Relaxed surfaces of Zn3BeO4 (I-42m)

Miller indices refer to the conventional cell with roughly a = 4.4 Å, c = 8.8 Å. A slab's termination, or an adsorbate's site, needn't be the most stable one. Unless it was free, the lattice is the bulk crystal's, which may come from another functional.

A (001) slab with Zn4O4 beyond the crystal's formula (Be6O28Zn22), relaxed in r2SCAN:
56
Lattice="6.1946 0 0 0 6.1946 0 0 0 29.275" pbc="T T F"
O 3.7 1.689 7.03
O 5.702 4.787 7.026
Zn 4.644 0.094 7.521
Zn 4.76 3.191 7.518
Zn 0.889 4.685 8.348
Zn 2.317 1.589 8.352
O 1.695 0.011 9.244
O 1.521 3.114 9.245
O 4.428 0.033 9.4
O 4.986 3.133 9.397
Be 3.167 0.01 10.341
Zn 6.123 0.129 10.297
Be 0.05 3.107 10.34
Zn 3.291 3.235 10.293
O 3.115 1.436 11.244
O 0.078 1.798 11.318
O 0.101 4.529 11.255
O 3.139 4.897 11.325
Zn 1.625 1.611 12.494
Zn 4.669 1.61 12.453
Zn 1.593 4.704 12.506
Zn 4.741 4.709 12.465
O 1.425 0.067 13.688
O 4.898 0.071 13.658
O 1.794 3.153 13.694
O 4.515 3.156 13.655
Be 0.065 0.065 14.637
Zn 3.166 0.068 14.638
Zn 0.046 3.143 14.638
Be 3.162 3.162 14.638
O 0.059 1.418 15.62
O 3.168 1.8 15.617
O 3.165 4.523 15.587
O 0.056 4.891 15.581
Zn 1.612 1.644 16.81
Zn 4.707 1.572 16.822
Zn 1.607 4.69 16.769
Zn 4.708 4.722 16.781
O 1.8 0.041 17.95
O 4.533 0.018 18.031
O 1.432 3.198 18.021
O 4.895 3.175 17.957
Be 3.107 0.07 18.934
Be 0.01 3.148 18.935
Zn 0.138 0.194 18.982
Zn 3.226 3.025 18.978
O 3.13 1.33 19.875
O 0.036 1.889 19.878
O 0.016 4.618 20.03
O 3.108 4.792 20.031
Zn 1.588 3.986 20.927
Zn 4.686 5.414 20.923
Zn 3.191 1.546 21.754
Zn 0.094 1.662 21.757
O 4.787 0.602 22.245
O 1.69 2.605 22.249
